Relaxed structures: In0.75Ga0.25As0.75Sb0.25/Al0.75Ga0.25Sb on InAs(001)

Each layer is strained to the substrate's lattice, and an alloy is one quasirandom cell.

A superlattice of the two layers (Al19As19Ga11In18Sb29), relaxed in r2SCAN:
96
Lattice="8.6069 0 0 0 8.6069 0 0 0 36.9135" pbc="T T T"
In 0.098 4.312 0.725
Ga 4.216 4.312 0.687
In 8.592 8.598 0.747
Ga 4.303 8.603 0.756
As 2.274 4.321 2.209
Sb 6.35 4.315 2.229
As 2.243 8.592 2.152
As 6.355 8.6 2.19
In 2.199 2.124 3.691
In 6.415 2.047 3.834
In 2.217 6.488 3.753
In 6.404 6.566 3.865
As 0.05 2.135 5.235
As 4.253 2.038 5.334
As 0.038 6.473 5.275
As 4.274 6.577 5.424
In 0.088 0.016 6.816
Ga 4.222 0.05 6.797
In 0.069 4.289 6.788
In 4.244 4.268 6.769
As 2.28 0.027 8.28
Sb 6.341 0.103 8.382
As 2.18 4.284 8.368
Sb 6.434 4.191 8.472
In 2.306 6.491 9.809
In 2.206 2.119 9.898
In 6.288 6.474 10.026
Ga 6.39 2.122 10.093
As 8.555 2.096 11.336
Sb 0.057 6.49 11.419
As 4.337 2.133 11.543
As 4.227 6.471 11.639
In 0.108 4.179 12.92
Ga 4.224 4.278 12.906
Ga 4.291 0.024 12.986
In 0.001 0.105 13.051
As 2.268 0.042 14.439
As 6.336 0.026 14.435
As 2.269 4.259 14.421
Sb 6.372 4.288 14.42
In 2.201 6.454 15.93
In 2.228 2.151 16.015
In 6.423 6.544 16.037
In 6.396 2.073 16.083
As 0.025 2.134 17.524
As 0.034 6.473 17.5
As 4.281 6.459 17.584
As 4.29 2.141 17.655
Al 0.007 4.308 18.803
Al 0.031 8.602 18.846
Ga 4.304 4.315 18.924
Al 4.281 8.587 18.911
Sb 2.13 4.31 20.42
Sb 6.483 4.311 20.41
Sb 6.473 8.598 20.406
Sb 2.139 8.599 20.459
Al 6.459 2.147 21.963
Al 2.149 2.159 21.985
Al 2.144 6.447 22.003
Al 6.463 6.458 21.978
Sb 4.309 2.155 23.538
Sb 8.602 2.154 23.535
Sb 4.311 6.452 23.548
Sb 8.598 6.452 23.554
Ga 4.307 0.004 25.092
Al 8.603 0.007 25.098
Ga 4.308 4.3 25.095
Al 8.601 4.297 25.098
Sb 2.159 0.001 26.644
Sb 2.156 4.303 26.64
Sb 6.446 0.01 26.655
Sb 6.448 4.298 26.65
Al 2.151 2.155 28.202
Ga 6.444 2.16 28.203
Al 2.151 6.453 28.204
Al 6.451 6.452 28.206
Sb 4.307 2.161 29.753
Sb 8.593 2.155 29.76
Sb 4.303 6.447 29.759
Sb 8.603 6.454 29.771
Al 4.316 0.002 31.297
Al 8.59 0.005 31.331
Ga 4.302 4.301 31.305
Al 8.602 4.301 31.34
Sb 2.171 0.007 32.846
Sb 6.431 0.003 32.897
Sb 2.179 4.3 32.879
Sb 6.421 4.302 32.88
Al 2.192 2.134 34.43
Al 2.192 6.477 34.417
Al 6.406 2.161 34.461
Al 6.406 6.448 34.451
Sb 0.009 2.148 35.908
Sb 0.009 6.459 35.891
Sb 4.283 2.138 36.083
Sb 4.284 6.474 36.069
